Relaxed structures from a DFT study of O on As's site at the intrinsic stacking fault on (111) in InAs (F-43m)

They can include metastable forms, forms that only their symmetry keeps from distorting, and reference structures, such as a clean host or a free molecule. Many lattices were held, and may come from another functional. Learned potentials proposed many of the starting structures, and made any amorphous part.

A periodic cell with the fault and a point defect at one site (95 As, 96 In and 1 O atoms, charge +1), relaxed in r2SCAN:
192
Lattice="13.0058 -7.5089 0 0 15.0178 0 0 0 28.3332" pbc="T T T"
In 4.337 0.002 -0.003
In 6.494 3.749 0.002
In 2.17 3.754 -0.003
As 8.666 -0.006 2.64
As 10.83 3.752 2.649
As 4.328 7.508 2.64
As 8.664 7.502 2.649
As 10.838 -3.763 2.657
As 4.328 -0.005 2.659
As 13 0.012 2.655
As 6.476 3.739 2.663
As 2.16 3.75 2.659
As 13.001 7.506 2.654
As 2.161 11.267 2.657
As 6.51 11.252 2.655
In 13.003 -5.015 3.547
In 6.501 -1.259 3.526
In 10.835 -1.254 3.523
In 8.659 2.497 3.52
In 2.16 6.259 3.526
In 6.491 6.25 3.52
In 10.833 6.255 3.534
In 4.331 10.01 3.523
In 2.159 13.768 3.547
In 4.308 2.487 3.572
In 12.998 2.515 3.55
In 8.677 9.999 3.55
As 12.994 -5.017 6.215
As 6.499 -1.262 6.185
As 10.829 -1.258 6.181
As 4.28 2.471 6.246
As 8.652 2.49 6.176
As 12.992 2.525 6.217
As 6.483 6.247 6.177
As 10.825 6.249 6.199
As 2.156 6.259 6.184
As 4.326 10.006 6.18
As 8.682 9.989 6.217
As 2.153 13.761 6.215
In 8.648 4.993 7.049
In 8.667 -2.514 7.065
In 12.997 -2.502 7.063
In 6.486 1.241 7.063
In 10.823 1.246 7.056
In 4.318 4.997 7.063
In 12.989 5.03 7.121
In 10.851 8.733 7.121
In 2.156 8.762 7.065
In 6.491 8.75 7.056
In 4.331 12.506 7.063
In 2.106 1.216 7.171
As 8.664 -2.518 9.724
As 13 -2.506 9.72
As 6.486 1.24 9.723
As 10.812 1.228 9.712
As 4.317 4.997 9.723
As 8.644 4.99 9.7
As 6.47 8.749 9.712
As 2.152 8.762 9.724
As 4.33 12.511 9.72
As 12.979 5.009 9.806
As 10.828 8.735 9.806
As 2.039 1.177 9.876
In 10.837 -3.752 10.614
In 4.308 0.003 10.581
In 8.652 -0.019 10.613
In 12.991 0 10.598
In 2.157 3.729 10.581
In 6.485 3.744 10.599
In 10.796 3.723 10.592
In 4.31 7.502 10.613
In 8.623 7.487 10.592
In 2.17 11.261 10.613
In 6.495 11.25 10.598
In 12.87 7.43 10.918
O 12.595 7.271 13.117
As 10.812 3.782 13.247
As 8.682 7.472 13.247
As 10.91 -3.88 13.269
As 6.509 -3.751 13.261
As 4.377 -0.042 13.253
As 8.718 -0.042 13.278
As 6.467 3.733 13.264
As 2.152 3.812 13.253
As 0.006 7.512 13.261
As 4.323 7.571 13.278
As 2.096 11.387 13.269
In 12.895 5.254 13.995
In 10.999 8.539 13.995
In 8.627 4.981 14.148
In 8.72 -2.577 14.159
In 12.979 -2.489 14.192
In 6.556 1.23 14.171
In 10.866 1.273 14.164
In 4.344 5.062 14.171
In 2.128 8.839 14.16
In 6.536 8.773 14.164
In 4.334 12.485 14.192
In 2.527 1.459 14.308
As 10.905 -6.291 16.689
As 0.005 12.589 16.689
As 4.36 -2.502 16.838
As 8.7 -2.508 16.815
As 6.529 1.255 16.826
As 10.86 1.276 16.819
As 0.014 5.027 16.838
As 4.352 5.026 16.826
As 8.67 5.005 16.802
As 2.179 8.788 16.815
As 6.535 8.766 16.819
As 2.179 1.258 16.886
In 6.535 -3.755 17.715
In 10.865 -3.79 17.659
In 4.38 -0.006 17.73
In 8.704 0.002 17.705
In 2.185 3.796 17.73
In 6.515 3.761 17.717
In 10.868 3.797 17.656
In 0.016 7.537 17.715
In 4.354 7.536 17.705
In 8.722 7.513 17.656
In 12.986 7.497 17.745
In 2.151 11.303 17.659
As 10.85 -3.771 20.32
As 10.863 3.774 20.319
As 8.7 7.52 20.318
As 2.16 11.281 20.321
As 6.518 -3.747 20.363
As 0.02 0.011 20.381
As 4.354 0.008 20.375
As 8.691 0.004 20.355
As 2.184 3.766 20.375
As 6.518 3.763 20.362
As 0.015 7.518 20.363
As 4.349 7.524 20.355
In 8.686 -5.007 21.239
In 10.856 -1.265 21.226
In 8.7 2.516 21.226
In 6.529 6.276 21.226
In 10.847 6.262 21.245
In 0.007 10.025 21.24
In 4.333 10.033 21.226
In 2.187 -1.253 21.253
In 6.526 -1.245 21.253
In 0.009 2.52 21.253
In 4.354 2.513 21.258
In 2.185 6.274 21.253
As 8.68 -5.005 23.892
As 10.849 -1.256 23.885
As 2.177 -1.249 23.905
As 6.514 -1.248 23.905
As 0.007 2.509 23.905
As 4.345 2.508 23.907
As 8.684 2.509 23.884
As 2.177 6.265 23.905
As 6.515 6.266 23.884
As 10.843 6.26 23.899
As 0.006 10.02 23.892
As 4.337 10.023 23.885
In 10.845 -6.255 24.786
In 4.346 -2.499 24.793
In 8.683 -2.504 24.783
In 10.846 1.25 24.773
In 2.176 1.256 24.788
In 6.518 1.258 24.782
In 0.009 5.013 24.793
In 4.349 5.015 24.782
In 8.674 5.008 24.787
In 2.174 8.771 24.783
In 6.506 8.768 24.773
In 0.006 12.519 24.786
As 10.839 -6.259 27.442
As 4.341 -2.503 27.45
As 8.677 -2.507 27.439
As 2.169 1.252 27.444
As 6.505 1.251 27.439
As 10.84 1.252 27.431
As 0.002 5.01 27.45
As 4.336 5.007 27.439
As 8.664 5.002 27.445
As 2.168 8.768 27.439
As 6.504 8.761 27.431
As -0.001 12.516 27.442
In 6.511 -3.759 28.329
In 10.843 -3.758 28.33
In 0.001 0 28.328
In 8.674 -0.002 28.317
In 10.837 3.753 28.322
In 0.001 7.518 28.329
In 4.335 7.512 28.317
In 8.669 7.508 28.322
In 2.167 11.268 28.33

A periodic cell with the fault and a point defect at one site (95 As, 96 In and 1 O atoms, charge +1), relaxed in r2SCAN:
192
Lattice="13.0058 -7.5089 0 0 15.0178 0 0 0 28.3332" pbc="T T T"
As 10.836 -3.753 2.635
As 0.001 0 2.643
As 4.334 -0.002 2.646
As 8.672 -0.004 2.649
As 2.166 3.753 2.646
As 6.501 3.752 2.643
As 4.333 7.511 2.649
As 2.169 11.26 2.635
As 6.508 -3.757 2.65
As 10.837 3.754 2.651
As 0.001 7.513 2.65
As 8.67 7.507 2.65
In 8.678 -5.008 3.537
In 13.002 -5.005 3.527
In 6.503 -1.252 3.53
In 10.843 -1.254 3.533
In 4.334 2.502 3.53
In 8.668 2.5 3.532
In 2.168 6.256 3.53
In 6.5 6.255 3.531
In 10.842 6.259 3.532
In 0.003 10.019 3.537
In 4.336 10.016 3.533
In 2.167 13.761 3.527
As 8.692 -5.01 6.197
As 2.174 -1.25 6.189
As 6.51 -1.25 6.188
As 10.853 -1.252 6.193
As 0.005 2.507 6.189
As 4.341 2.506 6.19
As 8.671 2.501 6.191
As 2.173 6.262 6.188
As 6.502 6.258 6.19
As 10.847 6.262 6.19
As 0.008 10.032 6.198
As 4.342 10.024 6.193
In 10.86 -6.263 7.096
In 4.344 -2.49 7.086
In 8.68 -2.501 7.065
In 6.503 1.249 7.08
In 2.173 1.254 7.061
In 10.848 1.257 7.062
In 0.016 5.006 7.085
In 4.334 5.007 7.079
In 8.677 5.009 7.06
In 2.174 8.767 7.065
In 6.513 8.766 7.062
In 0.006 12.536 7.097
As 4.343 -2.475 9.75
As 8.681 -2.497 9.721
As 2.183 1.26 9.729
As 6.502 1.251 9.742
As 10.855 1.259 9.719
As 0.028 4.998 9.749
As 4.334 5.005 9.742
As 8.688 5.016 9.715
As 2.178 8.767 9.721
As 6.518 8.771 9.719
As 10.88 -6.266 9.765
As 0.014 12.555 9.765
In 6.511 -3.743 10.607
In 10.847 -3.748 10.606
In 8.686 0.009 10.599
In 6.522 3.765 10.592
In 10.853 3.763 10.604
In 0.014 7.51 10.607
In 4.351 7.518 10.599
In 8.686 7.517 10.604
In 2.177 11.268 10.607
In 0.058 0.033 10.713
In 4.326 0.027 10.665
In 2.187 3.733 10.665
As 6.51 -3.739 13.274
As 10.84 -3.75 13.272
As 8.699 0.01 13.263
As 6.525 3.768 13.252
As 10.85 3.767 13.271
As 0.016 7.509 13.274
As 4.358 7.53 13.263
As 8.687 7.513 13.271
As 2.172 11.263 13.272
As 4.342 0.024 13.357
As 0.123 0.072 13.425
As 2.191 3.75 13.357
In 10.86 -6.259 14.129
In 6.547 1.273 14.145
In 4.376 5.034 14.145
In 0.009 12.536 14.129
In 8.677 -2.49 14.154
In 13 -2.5 14.161
In 10.861 1.26 14.155
In 8.681 5.012 14.155
In 2.182 8.76 14.154
In 6.521 8.777 14.155
In 4.334 12.509 14.161
In 2.295 1.326 14.463
O 2.554 1.477 16.666
As 10.792 -6.212 16.801
As 8.659 -2.504 16.817
As 4.265 -2.379 16.817
As 10.845 1.194 16.819
As 6.48 1.289 16.802
As 0.071 4.885 16.816
As 4.356 4.969 16.802
As 8.698 5.022 16.82
As 2.161 8.752 16.817
As 6.456 8.797 16.819
As 0.016 12.453 16.801
In 4.162 0.219 17.543
In 2.269 3.498 17.543
In 6.448 -3.69 17.701
In 10.84 -3.717 17.733
In 8.633 -0.005 17.706
In 10.826 3.699 17.715
In 6.538 3.775 17.711
In 0.028 7.431 17.701
In 4.312 7.48 17.706
In 8.616 7.527 17.715
In 2.2 11.247 17.733
In 12.653 7.306 17.833
As 4.256 0.043 20.229
As 2.165 3.665 20.23
As 12.989 -0.032 20.348
As 6.467 11.265 20.348
As 10.81 -3.754 20.373
As 8.642 0 20.353
As 6.488 3.746 20.362
As 10.827 3.734 20.363
As 4.321 7.484 20.354
As 8.647 7.509 20.363
As 13 7.505 20.405
As 2.154 11.238 20.373
In 12.994 -4.979 21.235
In 6.435 -1.228 21.169
In 4.316 2.492 21.249
In 12.992 2.472 21.248
In 2.154 6.187 21.169
In 8.636 10.015 21.248
In 2.185 13.742 21.235
In 10.809 -1.25 21.254
In 8.648 2.497 21.256
In 6.487 6.241 21.256
In 10.795 6.233 21.261
In 4.322 9.986 21.254
As 6.463 -1.245 23.839
As 2.154 6.218 23.839
As 12.999 -5.012 23.886
As 10.82 -1.256 23.902
As 4.323 2.496 23.895
As 8.659 2.495 23.905
As 12.996 2.484 23.897
As 6.491 6.25 23.905
As 10.827 6.25 23.906
As 4.323 9.997 23.902
As 8.65 10.012 23.897
As 2.159 13.762 23.886
In 8.633 -2.494 24.759
In 12.994 -2.508 24.778
In 2.158 1.245 24.782
In 6.49 1.239 24.78
In 10.825 1.245 24.794
In 4.318 5 24.78
In 8.655 4.996 24.793
In 13.002 4.991 24.776
In 2.157 8.722 24.759
In 6.491 8.752 24.794
In 10.824 8.763 24.776
In 4.325 12.507 24.778
As 8.653 -2.501 27.418
As 12.999 -2.506 27.432
As 2.16 1.246 27.435
As 6.494 1.244 27.434
As 10.831 1.247 27.445
As 4.325 5.001 27.434
As 8.665 5.002 27.445
As 13 5 27.43
As 2.161 8.743 27.418
As 6.496 8.756 27.445
As 10.831 8.757 27.43
As 4.33 12.509 27.432
In 10.824 -3.753 28.308
In 4.327 -0.006 28.323
In 8.663 -0.005 28.326
In 13.001 -0.004 28.327
In 2.159 3.749 28.323
In 6.494 3.749 28.32
In 10.835 3.75 28.328
In 4.327 7.504 28.326
In 8.666 7.507 28.328
In 12.999 7.504 28.32
In 2.162 11.25 28.308
In 6.498 11.26 28.327

A periodic cell with the fault and a point defect at one site (95 As, 96 In and 1 O atoms, charge +1), relaxed in r2SCAN:
192
Lattice="13.0058 -7.5089 0 0 15.0178 0 0 0 28.3332" pbc="T T T"
In 10.863 -3.76 0.026
In 0.012 0.007 0
In 4.338 0.002 -0.001
In 2.171 3.756 -0.002
In 6.5 3.753 0.008
In 2.175 11.288 0.025
As 6.523 -3.749 2.646
As 8.688 0.001 2.646
As 10.851 3.759 2.637
As 0.015 7.523 2.646
As 4.345 7.524 2.646
As 8.682 7.518 2.637
As 10.89 -3.768 2.697
As 0.017 0.01 2.668
As 4.349 0.007 2.663
As 2.18 3.763 2.663
As 6.501 3.753 2.672
As 2.182 11.315 2.696
In 8.691 -5 3.526
In 6.521 -1.248 3.53
In 10.859 -1.247 3.526
In 8.687 2.507 3.517
In 2.18 6.271 3.53
In 6.515 6.27 3.516
In 10.846 6.262 3.511
In 0.015 10.026 3.526
In 4.35 10.028 3.526
In 2.183 -1.193 3.609
In 0.059 2.487 3.609
In 4.329 2.499 3.56
As 8.696 -4.996 6.187
As 6.511 -1.245 6.186
As 10.857 -1.24 6.185
As 4.353 2.513 6.235
As 8.707 2.512 6.175
As 2.179 6.26 6.187
As 6.529 6.284 6.175
As 10.845 6.26 6.169
As 0.022 10.028 6.186
As 4.355 10.022 6.185
As 2.193 -1.154 6.306
As 0.097 2.474 6.307
In 10.867 -6.259 7.034
In 6.544 1.267 7.048
In 4.37 5.033 7.047
In 0.015 12.54 7.033
In 4.344 -2.502 7.072
In 8.685 -2.489 7.054
In 10.864 1.26 7.072
In 0.006 5.012 7.071
In 8.68 5.011 7.057
In 2.188 8.765 7.053
In 6.524 8.778 7.072
In 2.275 1.313 7.38
O 2.528 1.459 9.591
As 10.801 -6.227 9.698
As 8.664 -2.511 9.709
As 4.272 -2.382 9.721
As 10.845 1.191 9.728
As 6.474 1.276 9.696
As 0.073 4.89 9.721
As 4.342 4.968 9.696
As 8.696 5.021 9.712
As 2.158 8.758 9.709
As 6.455 8.795 9.728
As 0.008 12.467 9.698
In 4.155 0.212 10.461
In 2.262 3.492 10.46
In 6.456 -3.688 10.615
In 10.841 -3.732 10.63
In 8.629 -0.016 10.611
In 10.825 3.701 10.619
In 6.532 3.771 10.589
In 0.035 7.435 10.615
In 4.301 7.481 10.611
In 8.618 7.523 10.62
In 2.19 11.254 10.629
In 12.684 7.322 10.751
As 4.265 0.03 13.151
As 2.158 3.678 13.15
As 6.501 3.753 13.247
As 10.813 -3.758 13.279
As 8.638 -0.007 13.266
As 12.992 -0.025 13.269
As 10.819 3.735 13.274
As 4.313 7.482 13.265
As 8.645 7.501 13.275
As 13.001 7.505 13.333
As 2.152 11.242 13.278
As 6.475 11.263 13.269
In 4.307 -2.476 14.115
In 6.452 1.246 14.112
In 0.011 4.967 14.116
In 4.305 4.963 14.111
In 8.641 -2.503 14.167
In 10.816 1.227 14.161
In 2.187 1.262 14.211
In 8.655 4.996 14.173
In 12.988 4.966 14.177
In 2.153 8.734 14.167
In 6.47 8.752 14.161
In 10.795 8.764 14.177
As 4.322 -2.492 16.785
As 8.659 -2.513 16.822
As 6.475 1.237 16.781
As 10.823 1.235 16.819
As 0.004 4.988 16.785
As 4.309 4.988 16.781
As 8.653 4.995 16.827
As 12.988 4.992 16.83
As 2.154 8.755 16.822
As 6.482 8.755 16.819
As 10.818 8.751 16.83
As 2.148 1.24 16.853
In 10.838 -3.756 17.697
In 4.329 -0.009 17.718
In 8.645 -0.006 17.694
In 12.996 -0.019 17.695
In 6.475 3.738 17.683
In 10.819 3.738 17.713
In 2.157 3.753 17.719
In 4.318 7.489 17.694
In 8.647 7.5 17.712
In 12.979 7.493 17.719
In 2.167 11.263 17.697
In 6.482 11.264 17.695
As 6.49 3.747 20.341
As 10.833 -3.756 20.351
As 4.33 -0.006 20.369
As 8.656 -0.004 20.35
As 12.997 -0.009 20.351
As 10.828 3.748 20.364
As 2.16 3.752 20.369
As 4.325 7.498 20.35
As 8.66 7.503 20.364
As 12.995 7.503 20.369
As 2.164 11.259 20.351
As 6.491 11.26 20.351
In 12.996 -5.008 21.248
In 10.827 -1.253 21.239
In 4.331 2.5 21.248
In 8.656 2.497 21.241
In 13.002 2.496 21.237
In 6.491 6.247 21.241
In 4.328 10.003 21.239
In 8.663 10.012 21.237
In 2.161 13.759 21.248
In 6.499 -1.259 21.254
In 2.159 6.257 21.254
In 10.827 6.251 21.254
As 8.671 -5.007 23.896
As 13.005 -5.005 23.903
As 2.168 -1.253 23.903
As 6.507 -1.256 23.912
As 10.836 -1.253 23.896
As 4.334 2.503 23.904
As 8.665 2.501 23.898
As 2.165 6.264 23.912
As 6.498 6.254 23.897
As 10.834 6.255 23.91
As 0 10.014 23.896
As 4.333 10.011 23.896
In 10.839 -6.256 24.788
In 8.678 -2.509 24.795
In 13.003 -2.502 24.789
In 6.501 1.25 24.791
In 2.167 1.251 24.785
In 10.837 1.252 24.777
In 4.333 5.005 24.79
In 8.663 5.002 24.787
In 2.166 8.77 24.795
In 6.502 8.76 24.776
In 0.001 12.515 24.788
In 4.335 12.513 24.788
As 10.848 -6.254 27.449
As 4.343 -2.5 27.449
As 2.175 1.256 27.445
As 10.843 1.254 27.434
As 0.006 5.011 27.449
As 4.338 5.009 27.45
As 8.666 5.003 27.446
As 6.508 8.764 27.434
As 0.008 12.522 27.449
As 8.694 -2.51 27.457
As 6.507 1.252 27.45
As 2.173 8.784 27.457
In 6.515 -3.752 28.321
In 8.68 -0.001 28.32
In 10.843 3.758 28.313
In 0.008 7.519 28.321
In 4.339 7.517 28.32
In 8.676 7.512 28.313

A periodic cell with the fault and a point defect at one site (95 As, 96 In and 1 O atoms, charge +1), relaxed in r2SCAN:
192
Lattice="13.0058 -7.5089 0 0 15.0178 0 0 0 28.3332" pbc="T T T"
In 0.104 0.058 0.297
O 0.348 0.198 2.507
As 10.911 -3.872 2.64
As 8.673 -0.059 2.646
As 4.299 0.021 2.623
As 12.996 -0.011 2.637
As 2.171 3.708 2.622
As 10.847 3.698 2.621
As 6.52 3.761 2.643
As 4.288 7.536 2.646
As 8.629 7.54 2.621
As 6.492 11.255 2.637
As 2.104 11.38 2.641
In 1.979 -1.044 3.379
In 0.088 2.232 3.378
In 8.674 -4.979 3.547
In 6.46 -1.264 3.529
In 10.865 -1.329 3.529
In 8.654 2.448 3.54
In 4.357 2.511 3.525
In 2.138 6.222 3.53
In 6.451 6.265 3.54
In 0.027 9.997 3.546
In 4.283 10.069 3.528
In 10.516 6.068 3.656
As 13.002 -5.098 6.062
As 2.088 13.805 6.062
As 6.474 -1.255 6.177
As 10.821 -1.284 6.176
As 4.316 2.489 6.179
As 8.658 2.48 6.188
As 12.991 2.476 6.19
As 2.153 6.229 6.177
As 6.48 6.254 6.189
As 10.835 6.253 6.232
As 4.3 10.009 6.176
As 8.643 10.008 6.19
In 12.992 -2.574 6.996
In 4.27 12.533 6.996
In 10.824 -6.233 7.065
In 8.641 -2.508 7.076
In 2.148 1.238 7.077
In 6.478 1.243 7.078
In 10.825 1.221 7.073
In 4.319 4.983 7.078
In 8.629 4.979 7.084
In 2.151 8.732 7.076
In 6.472 8.76 7.072
In 0.016 12.485 7.064
As 8.654 -2.509 9.723
As 12.994 -2.543 9.665
As 2.158 1.243 9.722
As 6.491 1.243 9.726
As 10.83 1.233 9.72
As 4.324 4.996 9.726
As 8.663 4.999 9.729
As 12.999 5 9.712
As 2.156 8.745 9.723
As 6.486 8.758 9.72
As 10.833 8.754 9.713
As 4.297 12.52 9.665
In 10.828 -3.761 10.608
In 4.324 -0.014 10.611
In 8.659 -0.007 10.618
In 12.997 -0.039 10.587
In 2.152 3.748 10.612
In 6.49 3.745 10.62
In 10.836 3.74 10.607
In 4.325 7.499 10.618
In 8.659 7.51 10.607
In 12.998 7.502 10.612
In 2.159 11.254 10.607
In 6.468 11.271 10.587
As 10.835 -3.757 13.269
As 4.329 -0.009 13.272
As 8.666 -0.003 13.276
As 13.002 -0.016 13.253
As 10.836 3.749 13.267
As 2.158 3.75 13.272
As 6.5 3.751 13.278
As 4.332 7.504 13.276
As 8.667 7.506 13.267
As 13.001 7.504 13.272
As 2.166 11.259 13.268
As 6.489 11.264 13.253
In 8.661 -2.511 14.153
In 13 -2.507 14.173
In 2.163 1.247 14.161
In 6.496 1.245 14.163
In 10.84 1.244 14.155
In 4.328 5 14.163
In 8.669 5.003 14.165
In 13.004 4.999 14.16
In 2.158 8.752 14.153
In 6.499 8.763 14.156
In 10.834 8.758 14.16
In 4.33 12.508 14.172
As 10.844 -6.256 16.823
As 4.344 -2.507 16.836
As 8.675 -2.506 16.818
As 6.505 1.249 16.825
As 2.172 1.252 16.825
As 10.845 1.254 16.82
As 0.003 5.012 16.837
As 4.336 5.005 16.825
As 8.675 5.006 16.829
As 2.169 8.762 16.818
As 6.51 8.761 16.82
As 0.006 12.516 16.823
In 6.516 -3.759 17.718
In 10.841 -3.754 17.711
In 0.005 0.001 17.707
In 4.338 -0.001 17.713
In 8.677 -0.001 17.699
In 2.17 3.754 17.714
In 6.504 3.753 17.708
In 10.846 3.756 17.71
In 0.005 7.52 17.718
In 4.339 7.512 17.699
In 8.678 7.512 17.71
In 2.172 11.263 17.711
As 6.531 -3.761 20.379
As 10.85 -3.75 20.371
As 0.011 0.004 20.366
As 4.344 0.001 20.372
As 8.682 0.002 20.356
As 2.175 3.758 20.372
As 6.505 3.754 20.367
As 10.851 3.763 20.369
As 0.01 7.533 20.379
As 4.344 7.514 20.356
As 8.686 7.513 20.37
As 2.18 11.268 20.37
In 6.518 -1.252 21.243
In 10.852 -1.242 21.243
In 8.68 2.507 21.235
In 2.176 6.266 21.243
In 6.513 6.261 21.236
In 4.352 10.015 21.243
In 8.7 -5.012 21.279
In 2.175 -1.248 21.254
In 0.009 2.504 21.253
In 4.339 2.502 21.261
In 10.854 6.265 21.255
In 0.012 10.037 21.279
As 8.724 -5.02 23.95
As 6.523 -1.251 23.902
As 2.184 -1.247 23.918
As 10.856 -1.239 23.902
As 0.015 2.51 23.918
As 4.335 2.5 23.926
As 8.686 2.507 23.893
As 2.18 6.27 23.902
As 6.516 6.266 23.893
As 10.857 6.265 23.923
As 4.357 10.017 23.902
As 0.017 10.061 23.949
In 4.357 -2.5 24.786
In 8.694 -2.499 24.781
In 2.162 1.245 24.814
In 6.521 1.256 24.772
In 10.857 1.264 24.781
In 0.016 5.018 24.786
In 4.35 5.016 24.772
In 8.68 5.009 24.769
In 2.184 8.775 24.782
In 6.525 8.766 24.781
In 10.899 -6.275 24.861
In 0.018 12.572 24.863
As 4.343 -2.499 27.443
As 8.687 -2.494 27.44
As 6.535 1.259 27.43
As 10.861 1.263 27.441
As 0.011 5.005 27.443
As 4.361 5.027 27.43
As 8.675 5.005 27.428
As 2.186 8.766 27.44
As 6.527 8.769 27.441
As 2.184 1.258 27.49
As 10.932 -6.289 27.558
As 0.022 12.607 27.559
In 10.842 -3.753 28.324
In 6.516 -3.743 28.313
In 4.374 0.012 28.306
In 8.695 0.008 28.323
In 2.202 3.777 28.305
In 6.51 3.756 28.318
In 10.852 3.774 28.289
In 0.019 7.509 28.312
In 4.356 7.523 28.323
In 8.697 7.506 28.289
In 2.174 11.262 28.324

A periodic cell with the fault and a point defect at one site (95 As, 96 In and 1 O atoms, charge +1), relaxed in r2SCAN:
192
Lattice="13.0058 -7.5089 0 0 15.0178 0 0 0 28.3332" pbc="T T T"
In 10.84 -3.725 0.008
In 10.819 3.702 0
In 8.615 7.52 0
In 2.193 11.25 0.008
In 12.678 7.32 0.118
As 4.253 0.041 2.521
As 2.161 3.664 2.521
As 8.639 -0.001 2.637
As 12.986 -0.031 2.635
As 6.484 3.744 2.64
As 10.824 3.734 2.648
As 4.318 7.483 2.637
As 8.645 7.508 2.648
As 6.465 11.263 2.635
As 10.808 -3.756 2.651
As 13 7.507 2.693
As 2.15 11.239 2.651
In 12.989 -4.978 3.525
In 10.806 -1.253 3.535
In 6.435 -1.231 3.455
In 4.315 2.492 3.535
In 8.644 2.497 3.539
In 12.99 2.473 3.533
In 2.151 6.189 3.455
In 6.484 6.239 3.538
In 10.794 6.232 3.544
In 4.317 9.985 3.535
In 8.636 10.014 3.533
In 2.182 13.739 3.525
As 6.461 -1.244 6.125
As 2.152 6.219 6.125
As 12.996 -5.011 6.174
As 10.818 -1.255 6.184
As 4.322 2.497 6.181
As 8.658 2.496 6.188
As 12.994 2.485 6.182
As 6.489 6.251 6.188
As 10.826 6.251 6.19
As 4.321 9.998 6.184
As 8.648 10.012 6.182
As 2.157 13.762 6.174
In 8.632 -2.493 7.043
In 2.156 8.723 7.043
In 12.992 -2.507 7.063
In 2.157 1.246 7.068
In 6.489 1.24 7.066
In 10.824 1.245 7.078
In 4.318 5.001 7.066
In 8.654 4.997 7.077
In 12.999 4.992 7.061
In 6.489 8.753 7.078
In 10.822 8.763 7.061
In 4.324 12.506 7.063
As 8.652 -2.5 9.701
As 12.998 -2.505 9.715
As 2.159 1.248 9.719
As 6.493 1.245 9.718
As 10.83 1.247 9.73
As 4.324 5.003 9.718
As 8.664 5.003 9.727
As 13 5.002 9.714
As 2.16 8.745 9.701
As 6.494 8.757 9.73
As 10.83 8.759 9.714
As 4.329 12.511 9.715
In 10.824 -3.752 10.596
In 4.327 -0.005 10.612
In 8.661 -0.005 10.616
In 13.002 -0.004 10.615
In 6.493 3.75 10.608
In 2.158 3.751 10.612
In 10.834 3.752 10.615
In 4.325 7.505 10.616
In 8.665 7.508 10.615
In 12.998 7.506 10.608
In 2.162 11.251 10.596
In 6.497 11.264 10.615
As 13.004 -7.509 13.271
As 6.504 -3.75 13.279
As 10.836 -3.753 13.263
As 4.333 -0.001 13.275
As 8.667 -0.004 13.279
As 2.165 3.754 13.274
As 6.499 3.753 13.272
As 10.838 3.757 13.277
As 0.003 7.509 13.278
As 4.329 7.509 13.279
As 8.672 7.509 13.278
As 2.167 11.263 13.263
In 10.84 -6.253 14.163
In 8.676 -2.506 14.173
In 13.002 -2.505 14.163
In 2.165 1.251 14.161
In 6.499 1.251 14.166
In 10.837 1.251 14.158
In 4.332 5.005 14.166
In 8.666 5.004 14.163
In 2.166 8.769 14.173
In 6.501 8.761 14.157
In 0.004 12.516 14.163
In 4.331 12.514 14.163
As 10.85 -6.252 16.83
As 4.343 -2.498 16.83
As 8.694 -2.509 16.841
As 2.175 1.257 16.828
As 6.507 1.253 16.833
As 10.844 1.255 16.821
As 0.007 5.011 16.83
As 4.337 5.01 16.832
As 8.667 5.005 16.829
As 2.174 8.786 16.841
As 6.508 8.765 16.821
As 0.009 12.524 16.83
In 10.864 -3.759 17.741
In 6.515 -3.75 17.704
In 0.012 0.008 17.716
In 4.338 0.004 17.715
In 8.68 0.001 17.704
In 2.171 3.757 17.714
In 6.5 3.754 17.721
In 10.844 3.76 17.696
In 0.009 7.518 17.704
In 4.34 7.518 17.704
In 8.677 7.513 17.696
In 2.175 11.29 17.741
As 10.888 -3.767 20.41
As 6.52 -3.748 20.362
As 0.014 0.009 20.383
As 4.348 0.006 20.379
As 8.686 0.001 20.362
As 2.178 3.763 20.378
As 6.499 3.753 20.385
As 10.85 3.76 20.354
As 0.013 7.522 20.362
As 4.343 7.523 20.362
As 8.681 7.518 20.354
As 2.181 11.315 20.41
In 8.689 -4.999 21.241
In 6.52 -1.248 21.247
In 10.857 -1.247 21.241
In 8.685 2.508 21.232
In 2.179 6.272 21.247
In 6.513 6.269 21.232
In 10.844 6.262 21.231
In 0.014 10.026 21.241
In 4.348 10.027 21.242
In 2.181 -1.193 21.322
In 0.057 2.487 21.322
In 4.327 2.499 21.274
As 8.693 -4.995 23.901
As 6.509 -1.244 23.904
As 10.853 -1.241 23.9
As 4.349 2.512 23.95
As 8.701 2.512 23.89
As 2.176 6.259 23.904
As 6.525 6.281 23.89
As 10.84 6.259 23.89
As 0.02 10.027 23.901
As 4.351 10.02 23.9
As 2.187 -1.157 24.019
As 0.091 2.474 24.019
In 10.863 -6.258 24.75
In 4.34 -2.502 24.784
In 8.681 -2.489 24.773
In 6.539 1.267 24.767
In 10.861 1.261 24.783
In 0.002 5.011 24.784
In 4.367 5.031 24.767
In 8.675 5.009 24.778
In 2.185 8.764 24.773
In 6.522 8.777 24.783
In 0.011 12.538 24.751
In 2.269 1.311 25.09
O 2.512 1.451 27.301
As 10.795 -6.223 27.415
As 8.658 -2.508 27.431
As 4.27 -2.383 27.434
As 10.839 1.195 27.439
As 6.464 1.276 27.416
As 0.071 4.89 27.434
As 4.336 4.961 27.416
As 8.686 5.015 27.436
As 2.157 8.753 27.431
As 6.454 8.791 27.439
As 0.007 12.461 27.415
In 4.144 0.21 28.171
In 2.253 3.484 28.171
In 6.449 -3.694 28.321
In 8.625 -0.009 28.322
In 6.522 3.766 28.319
In 0.025 7.433 28.321
In 4.304 7.475 28.322
